Relaxed structures: amorphous Ge21Sb13Se40Te26

A learned potential made each cell by melting and quenching, and DFT then relaxed it at 0 K.

A cell of the glass, with its volume free (Ge20Sb12Se38Te25), relaxed in r2SCAN+rVV10:
95
Lattice="14.5925 0 0 0 14.5925 0 0 0 14.5925" pbc="T T T"
Se 11.023 9.249 0.003
Ge 2.504 9.365 0.316
Ge 6.154 3.433 0.738
Sb 2.388 12.731 0.944
Ge 0.864 5.926 1.187
Te 0.122 8.566 1.154
Se 0.775 2.538 1.31
Se 6.923 5.533 1.455
Te 14.226 12.168 1.736
Se 13.062 5.608 1.793
Se 8.649 14.284 1.843
Se 8.179 10.335 1.93
Sb 12.955 3.094 2.295
Te 3.62 10.53 2.336
Se 5.209 1.905 2.393
Sb 9.18 4.817 2.669
Se 9.933 7.261 3.048
Te 12.403 14.387 3.04
Ge 6.83 0.412 3.199
Ge 8.135 12.315 3.154
Te 2.188 6.784 3.372
Sb 0.449 10.219 3.666
Se 5.885 12.913 3.75
Te 3.713 4.565 3.995
Te 6.256 8.249 3.963
Se 2.14 14.548 4.064
Ge 14.449 0.478 4.439
Se 10.929 1.509 4.549
Se 14.477 2.877 4.674
Ge 8.364 7.175 4.885
Se 8.111 4.787 5.048
Te 12.583 9.852 5.009
Te 9.787 12.174 5.114
Se 7.538 1.293 5.328
Se 14.028 6.188 5.277
Te 11.638 5.31 5.67
Sb 12.322 2.662 6.445
Ge 3.993 5.451 6.389
Te 4.999 7.926 6.477
Se 14.176 13.8 6.457
Ge 8.381 13.913 6.472
Ge 1.908 14.275 6.474
Sb 4.562 1.793 6.633
Ge 13.976 8.22 6.552
Se 1.465 9.259 6.772
Se 3.479 12.549 6.784
Te 9.478 7.944 7.174
Se 7.051 12.123 7.338
Se 5.56 4.006 7.495
Se 2.105 1.696 7.678
Te 9.437 2.691 7.786
Se 2.027 5.471 7.759
Se 9.785 0.138 8.231
Ge 2.834 7.722 8.223
Ge 5.178 13.095 8.405
Te 10.776 11.487 8.557
Se 13.089 7.841 8.739
Se 5.659 0.786 8.77
Te 7.471 9.087 8.779
Te 0.281 11.711 9.519
Te 8.275 5.938 9.806
Ge 14.591 9.168 10.041
Te 12.811 0.566 10.074
Ge 12.508 12.582 10.127
Se 12.016 4.52 10.293
Ge 8.921 10.707 10.422
Te 4.531 11.585 10.415
Sb 9.64 3.513 10.492
Te 4.298 5.448 10.542
Se 2.133 8.298 10.496
Sb 0.919 0.346 10.963
Se 10.523 8.699 11.002
Se 7.58 14.18 11.45
Se 0.903 2.853 11.875
Sb 6.229 1.836 12.01
Te 6.64 5.572 12.04
Ge 5.597 13.13 12.206
Se 13.994 8.728 12.312
Se 11.879 12.225 12.419
Ge 11.978 9.894 12.534
Se 4.185 0.374 12.733
Sb 12.495 4.947 12.818
Sb 2.672 5.846 12.847
Ge 9.579 7.959 13.155
Te 7.226 8.943 13.233
Se 2.213 11.216 13.42
Se 0.29 14.162 13.415
Te 9.819 5.421 13.685
Ge 14.504 1.874 13.809
Te 11.928 2.336 13.812
Se 3.996 7.691 14.121
Sb 8.32 11.397 14.146
Se 7.715 2.1 14.156
Te 3.825 3.54 14.157
Se 5.775 11.973 14.251

A cell of the glass, with its volume free (Ge21Sb14Se40Te26), relaxed in r2SCAN+rVV10:
101
Lattice="14.8255 0 0 0 14.8255 0 0 0 14.8255" pbc="T T T"
Se 11.208 8.422 0.051
Ge 6.906 12.53 0.329
Se 0.698 1.405 0.43
Se 4.607 12.948 0.646
Se 7.283 10.237 0.792
Te 13.898 11.77 0.927
Sb 13.409 2.584 1.431
Se 7.268 2.869 1.398
Se 8.217 13.92 1.737
Sb 2.491 7.026 1.798
Te 7.581 7.025 1.804
Te 1.438 10.577 1.775
Ge 10.213 12.61 1.751
Te 3.77 4.516 2.018
Te 12.711 7.782 2.037
Ge 8.098 4.62 2.711
Te 10.695 4.544 2.798
Se 11.512 14.309 2.869
Te 4.313 8.88 2.98
Se 10.096 10.618 2.995
Ge 4.469 13.06 3.028
Ge 13.556 13.091 3.1
Te 0.127 3.984 3.347
Te 4.464 0.794 3.553
Ge 2.223 12.207 3.623
Te 0.893 14.44 3.712
Se 0.938 7.242 3.938
Sb 10.805 7.138 4.01
Se 6.079 11.822 4.255
Te 6.887 0.85 4.837
Se 6.941 4.615 4.808
Ge 2.582 8.672 4.912
Se 13.193 11.75 5.068
Sb 10.538 11.828 5.259
Se 9.807 2.201 5.53
Sb 13.187 4.334 5.521
Se 13.393 1.093 5.59
Sb 2.482 4.882 5.635
Se 12.894 6.917 5.554
Se 7.291 8.871 5.912
Te 2.027 10.969 5.939
Ge 6.162 13.47 6.027
Se 11.148 9.584 6.431
Ge 8.544 4.025 6.51
Se 3.919 13.991 6.688
Se 4.021 3.128 6.763
Te 3.557 7.249 6.907
Ge 13.713 13.684 6.87
Ge 11.525 1.412 6.981
Se 0.419 4.4 7.247
Sb 5.667 10.256 7.478
Te 9.815 5.969 7.667
Se 7.378 12.378 7.734
Se 11.29 13.972 7.702
Ge 8.41 8.258 7.924
Se 7.373 2.81 8.204
Sb 5.505 4.601 8.289
Se 14.817 8.488 8.281
Sb 10.271 10.175 8.808
Te 12.145 3.05 8.883
Ge 4.061 13.955 9.05
Se 1.981 0.288 9.17
Sb 1.268 6.419 9.19
Te 13.207 11.461 9.262
Te 6.335 8.466 9.572
Se 5.966 0.344 9.813
Se 11.13 8.026 9.97
Se 4.345 11.841 10.013
Ge 13.473 8.136 10.23
Sb 12.836 14.048 10.417
Sb 9.937 2.471 10.599
Te 4.175 4.062 10.731
Se 2.843 8.502 10.656
Sb 1.812 11.092 10.724
Se 14.066 5.932 10.821
Se 10.319 13.39 10.962
Se 9.602 5.003 11.234
Ge 1.602 0.577 11.493
Ge 5.12 1.753 11.525
Se 0.626 2.749 11.519
Te 14.006 9.889 12.114
Te 11.96 1.795 12.492
Te 0.091 13.513 12.453
Se 8.284 8.063 12.635
Se 3.542 0.49 12.839
Se 7.063 1.923 12.866
Se 7.332 13.008 12.864
Ge 2.731 8.745 13.034
Se 2.818 11.103 13.139
Ge 9.652 13.575 13.201
Sb 6.313 9.635 13.268
Ge 0.969 3.286 13.839
Te 9.655 4.605 13.804
Te 0.384 8.054 13.928
Ge 6.829 4.107 14.086
Te 3.435 4.338 14.108
Se 4.622 7.751 14.084
Te 10.118 1.014 14.392
Se 10.805 11.887 14.4
Te 13.764 4.775 14.492
Ge 9.245 7.102 14.603

A cell of the glass, with its volume free (Ge21Sb12Se40Te26), relaxed in r2SCAN+rVV10:
99
Lattice="14.8547 0 0 0 14.8547 0 0 0 14.8547" pbc="T T T"
Te 9.32 5.229 0.024
Te 12.137 7.37 0.137
Te 14.411 14.438 0.185
Ge 10.545 2.787 0.609
Ge 2.011 13.508 0.565
Te 11.282 14.639 0.574
Te 8.883 9.586 0.784
Se 12.931 3.842 0.875
Ge 13.603 9.392 1.078
Se 12.188 11.333 1.221
Ge 3.938 10.896 1.394
Sb 1.385 2.611 1.49
Se 3.208 0.629 1.565
Te 6.358 6.361 1.635
Se 3.131 4.485 2.031
Te 5.496 12.908 2.417
Se 1.935 12.065 2.532
Te 8.996 13.004 2.662
Se 0 8.721 3.065
Ge 12.847 3.615 3.198
Sb 4.671 7.885 3.342
Se 7.312 2.662 3.527
Se 10.917 2.239 3.611
Ge 3.285 13.914 3.715
Se 6.842 9.167 3.941
Te 0.144 2.347 4.035
Se 14.271 12.307 4.135
Te 11.147 9.651 4.282
Ge 3.375 4.515 4.402
Se 12.315 5.657 4.356
Ge 10.607 12.163 4.479
Sb 9.332 3.993 4.706
Ge 13.698 10.026 4.686
Sb 6.273 11.545 4.829
Sb 8.733 0.009 4.931
Se 12.492 13.523 5.044
Se 5.154 5.905 5.071
Se 3.633 2.303 5.25
Ge 5.983 2.194 5.448
Se 1.322 5.235 5.513
Se 3.708 11.145 5.454
Se 6.293 14.724 5.834
Se 9.342 12.754 6.388
Te 2.012 7.397 6.714
Te 12.767 2.507 6.76
Sb 13.187 5.354 6.86
Te 9.359 2.586 7.202
Te 14.148 9.31 7.212
Te 0.818 14.5 7.318
Te 6.757 3.467 7.569
Se 8.863 9.186 7.726
Ge 4.282 10.886 7.752
Se 10.894 6.097 7.859
Te 12.306 11.334 7.892
Se 6.311 12.077 8.132
Se 5.091 8.665 8.185
Se 4.199 0.609 8.915
Sb 14.348 1.576 8.92
Ge 6.981 9.919 8.923
Ge 2.131 6.361 9.16
Te 4.259 4.919 9.399
Ge 2.327 14.014 9.38
Se 12.361 0.056 9.574
Se 0.228 5 9.598
Sb 10.451 10.098 9.592
Te 2.536 11.416 9.564
Te 9.425 12.756 9.718
Ge 11.21 6.309 10.219
Te 8.009 0.867 10.434
Sb 13.897 12.937 10.352
Se 12.809 8.041 10.733
Ge 5.5 0.369 10.916
Te 8.359 3.988 10.927
Se 2.077 7.987 10.937
Sb 2.776 3.05 10.972
Te 8.769 6.722 10.973
Se 7.151 9.902 11.332
Se 12.142 4.488 11.44
Ge 7.689 12.228 11.578
Se 5.431 12.987 11.606
Te 1.166 14.575 11.655
Sb 14.177 6.116 11.836
Se 5.655 6.721 12.331
Se 12.257 12.334 12.294
Se 4.633 1.95 12.464
Ge 3.289 6.737 12.603
Ge 8.899 0.334 12.878
Te 11.374 1.258 13.079
Se 2.343 4.616 13.104
Te 10.617 9.049 13.491
Sb 7.224 3.904 13.627
Se 8.761 12.886 13.602
Se 3.49 12.165 14.175
Se 0.287 10.254 14.298
Ge 13.573 12.068 14.275
Se 7.603 1.42 14.513
Ge 5.582 7.805 14.5
Se 3.181 8.113 14.539
Se 6.622 9.998 14.574

A cell of the glass, with its volume free (Ge21Sb14Se40Te26), relaxed in r2SCAN+rVV10:
101
Lattice="14.8037 0 0 0 14.8037 0 0 0 14.8037" pbc="T T T"
Se 0.182 0.898 0.064
Se 3.821 7.807 0.136
Sb 14.296 12.043 0.232
Se 12.182 10.441 0.369
Ge 13.348 8.08 0.578
Se 10.966 0.085 0.663
Sb 3.12 4.847 0.702
Se 11.176 6.996 1.129
Ge 5.196 9.376 1.186
Se 3.195 2.212 1.287
Te 1.276 10.269 1.337
Se 6.871 0.965 1.382
Te 0.402 5.135 1.495
Ge 13.162 0.41 1.569
Se 7.301 8.349 1.648
Se 3.73 13.189 2.15
Se 7.905 4.883 2.162
Se 13.64 13.133 2.553
Ge 5.772 14.208 2.952
Se 12.943 2.203 3.125
Ge 6.596 6.611 3.138
Se 7.622 12.731 3.081
Sb 6.753 2.949 3.441
Ge 11.361 7.623 3.371
Te 4.173 5.661 3.628
Se 4.682 9.703 3.553
Te 9.83 9.79 3.763
Se 9.056 1.853 3.903
Sb 1.816 7.432 3.928
Ge 3.587 11.756 4.041
Se 13.477 8.537 4.104
Te 0.65 4.925 4.295
Te 1.381 0.254 4.353
Se 11.131 5.757 4.774
Se 1.397 11.209 4.816
Se 5.319 0.514 4.965
Ge 13.801 1.042 5.1
Sb 7.175 11.188 5.133
Te 7.679 7.069 5.509
Te 13.02 12.059 5.806
Sb 11.585 14.463 5.907
Ge 10.869 10.657 6.013
Ge 9.005 2.635 6.114
Sb 13.032 6.918 6.162
Te 4.866 12.82 6.182
Te 7.083 4.526 6.382
Se 1.549 7.712 6.56
Ge 1.732 1.306 6.665
Se 14.522 2.603 6.821
Ge 1.967 10.059 6.833
Se 11.195 2.954 6.863
Te 3.862 2.739 6.99
Te 9.074 12.294 6.95
Te 4.482 10.156 7.322
Se 8.217 1.005 7.64
Te 11.453 8.813 7.723
Se 1.508 14.225 8.102
Se 0.402 10.834 8.458
Se 11.97 14.431 8.457
Te 2.515 4.05 9.006
Sb 10.406 1.607 9.064
Te 11.514 5.921 9.176
Sb 3.662 6.954 9.441
Te 7.263 9.225 9.394
Te 8.961 4.994 9.844
Te 0.823 6.971 9.952
Te 5.13 13.148 9.988
Te 6.232 2.668 10.179
Te 12.927 3.821 10.295
Sb 2.452 0.302 10.351
Ge 1.097 9.623 10.381
Sb 7.578 11.727 10.661
Te 3.614 9.571 10.989
Sb 9.405 8.4 11.074
Se 10.462 10.831 11.101
Se 0.697 2.099 11.186
Ge 6.245 0.326 11.274
Te 8.793 14.469 11.454
Sb 4.062 3.61 11.739
Se 4.636 6.143 11.683
Se 1.135 13.369 11.829
Se 12.32 0.288 11.899
Se 14.461 10.176 12.126
Ge 14.612 0.408 12.569
Ge 12.124 4.882 12.569
Te 9.464 5.201 12.574
Se 9.085 2.063 12.67
Ge 1.061 6.997 12.73
Te 13.113 7.4 12.683
Se 4.781 0.136 13.186
Ge 7.347 10.729 13.222
Se 1.282 4.703 13.311
Se 8.033 8.446 13.262
Sb 11.001 12.055 13.372
Ge 11.196 1.54 13.602
Ge 2.171 9.35 13.638
Se 5.843 3.924 13.934
Se 12.319 3.445 14.46
Se 5.356 11.232 14.51
Se 8.782 11.979 14.657
Ge 5.101 1.898 14.776

A cell of the glass, with its volume free (Ge21Sb12Se40Te26), relaxed in r2SCAN+rVV10:
99
Lattice="14.7021 0 0 0 14.7021 0 0 0 14.7021" pbc="T T T"
Se 10.603 7.274 0.03
Sb 11.579 3.234 0.16
Ge 9.124 9.136 0.206
Sb 0.958 12.495 0.313
Te 10.265 0.706 0.373
Te 1.865 0.473 0.673
Se 13.208 13.285 0.704
Te 7.163 14.056 0.741
Te 14.243 9.379 0.832
Se 2.099 5.152 0.981
Se 8.191 4.708 1.263
Ge 12.316 11.162 1.259
Te 4.674 13.057 1.634
Ge 9.468 6.564 2.021
Sb 4.014 2.776 2.4
Se 8.258 8.599 2.38
Te 13.061 2.646 2.459
Te 5.731 10.691 2.543
Se 13.291 6.508 2.837
Se 1.632 12.221 2.83
Ge 0.876 9.984 2.982
Se 9.281 12.732 3.03
Se 6.392 1.968 3.16
Ge 6.895 4.262 3.211
Se 4.707 5.213 3.152
Se 2.507 8.28 3.233
Ge 11.142 5.931 3.734
Te 11.307 11.078 3.711
Ge 7.437 11.769 4.212
Te 11.139 3.396 4.257
Te 12.814 13.82 4.812
Te 2.88 0.143 4.975
Ge 13.455 7.492 4.984
Te 14.027 10.034 5.072
Sb 1.056 2.313 5.241
Se 5.69 8.25 5.171
Se 5.923 13.36 5.221
Te 8.2 5.077 5.29
Ge 3.369 8.628 5.474
Te 0.652 5.804 5.577
Se 9.132 1.093 5.676
Se 11.212 7.237 5.751
Se 8.443 10.479 5.95
Se 3.016 10.891 6.123
Sb 10.317 13.475 6.063
Te 13.506 1.266 6.529
Ge 7.147 0.207 6.558
Sb 5.908 6.099 6.627
Se 5.879 2.155 7.058
Ge 3.723 1.186 7.192
Te 2.445 6.962 7.289
Se 2.266 3.059 7.464
Sb 7.03 11.311 8
Se 0.369 12.686 8.103
Ge 1.813 10.8 8.212
Se 12.627 4.2 8.411
Te 7.745 7.448 8.353
Sb 13.039 11.034 8.525
Se 7.566 13.793 8.61
Te 11.537 14.116 8.552
Se 0.188 9.146 8.737
Se 3.587 14.42 9.022
Se 8.942 3.603 9.237
Se 11.616 8.131 9.319
Se 9.072 10.585 9.506
Sb 1.251 0.627 9.797
Te 14.615 5.066 9.758
Se 3.501 10.803 9.897
Ge 7.709 5.493 10.084
Ge 11.119 3.695 10.215
Ge 10.122 12.626 10.218
Te 5.208 4.798 10.301
Sb 4.829 7.61 10.368
Ge 12.91 6.753 10.736
Te 12.384 11.615 11.265
Te 11.664 1.428 11.432
Se 2.199 2.369 11.584
Te 2.31 7.122 11.724
Ge 11.184 9.135 11.671
Sb 1.887 10.074 11.8
Se 1.108 13.573 11.762
Se 11.361 5.305 11.897
Se 8.712 13.241 12.039
Se 8.414 6.418 12.153
Te 7.515 2.431 12.367
Se 13.474 8.247 12.438
Se 4.724 14.216 12.542
Ge 9.437 0.744 12.622
Ge 6.426 7.693 12.636
Ge 2.581 0.407 12.869
Se 7.428 9.771 13.337
Te 13.966 2.768 13.395
Se 3.724 10.243 13.553
Ge 5.93 1.074 13.902
Te 0.005 5.26 14.234
Se 4.515 2.91 14.51
Se 5.389 6.621 14.501
Sb 3.038 7.651 14.536
Se 10.469 11.09 14.471

A cell of the glass, with its volume free (Ge21Sb14Se40Te26), relaxed in r2SCAN+rVV10:
101
Lattice="14.7821 0 0 0 14.7821 0 0 0 14.7821" pbc="T T T"
Ge 8.357 7.922 0.166
Ge 6.625 1.43 0.304
Ge 0.338 4.767 0.297
Ge 0.446 7.887 0.359
Ge 0.363 13.656 0.384
Se 13.725 0.73 0.763
Se 1.325 2.725 0.798
Sb 6.061 4.922 0.853
Te 12.65 7.964 1.011
Se 2.678 14.119 0.953
Se 8.205 10.139 1.076
Se 7.999 14.419 1.14
Sb 11.281 14.604 1.219
Ge 12.459 10.505 1.364
Te 3.984 8.723 1.453
Se 4.851 2.172 1.657
Te 9.382 6.088 1.67
Se 1.138 6.241 1.995
Te 14.625 11.781 2.177
Se 10.731 2.021 2.549
Sb 13.073 2.93 3.192
Se 11.112 10.769 3.269
Ge 7.609 14.578 3.487
Se 6.953 8.742 3.822
Te 3.058 9.824 3.816
Sb 11.934 13.214 3.776
Te 4.42 5.476 4.008
Sb 9.357 7.725 4.015
Sb 0.401 8.808 4.121
Te 5.499 13.305 4.147
Te 7.352 2.217 4.334
Te 1.936 2.782 4.345
Se 11.907 4.88 4.495
Se 9.409 13.48 4.767
Ge 6.269 6.869 5.114
Se 13.219 1.181 5.178
Se 8.391 5.826 5.517
Te 1.623 13.464 5.514
Te 0.981 6.445 5.572
Ge 0.739 1.149 5.919
Sb 5.348 0.752 5.964
Ge 3.976 3.614 5.999
Sb 9.78 0.96 6.39
Se 0.119 10.108 6.397
Sb 13.212 4.55 6.713
Se 5.225 7.648 7.144
Ge 14.763 7.953 7.422
Te 3.78 10.702 7.566
Te 12.335 7.055 7.675
Se 7.996 10.724 7.723
Te 7.444 0.247 7.849
Te 6.823 3.83 7.828
Se 2.691 4.791 7.8
Te 3.236 13.459 7.813
Se 11.366 14.264 8.015
Te 10.76 3.61 8.081
Te 0.316 1.415 8.485
Se 11.563 10.086 8.504
Ge 6.408 6.266 8.641
Ge 5.972 10.959 8.932
Ge 2.334 2.902 9.181
Te 8.951 6.964 9.204
Se 1.405 7.661 9.323
Se 4.308 1.641 9.434
Se 0.316 11.405 9.563
Sb 9.272 9.814 9.809
Te 9.815 13.432 9.82
Se 5.762 13.029 10.185
Te 7.8 3.207 10.357
Ge 11.863 3.485 10.445
Sb 12.649 11.291 10.528
Se 13.748 4.9 10.615
Te 5.069 6.209 10.83
Ge 0.744 9.385 10.79
Se 6.215 9.538 10.897
Te 12.848 1.261 11.43
Se 2.041 3.687 11.382
Sb 4.708 3.384 11.515
Ge 8.055 5.689 11.557
Se 2.202 14.179 11.865
Se 13.484 9.219 11.987
Ge 6.219 11.624 12.053
Te 10.511 0.174 12.154
Se 10.443 4.396 12.154
Se 2.658 9.2 12.193
Sb 12.628 5.981 12.718
Se 8.417 12.377 12.701
Te 0.325 12.699 12.735
Te 5.837 0.417 12.803
Se 9.7 8.504 13.004
Se 0.745 6.343 13.269
Ge 3.773 13.8 13.611
Ge 9.507 10.672 13.961
Se 4.817 11.664 13.978
Se 3.97 4.949 14.068
Se 6.306 7.174 14.149
Ge 3.419 2.503 14.328
Se 7.795 3.328 14.298
Se 11.632 11.762 14.256
Sb 2.048 10.054 14.613
Se 12.828 4.289 14.758
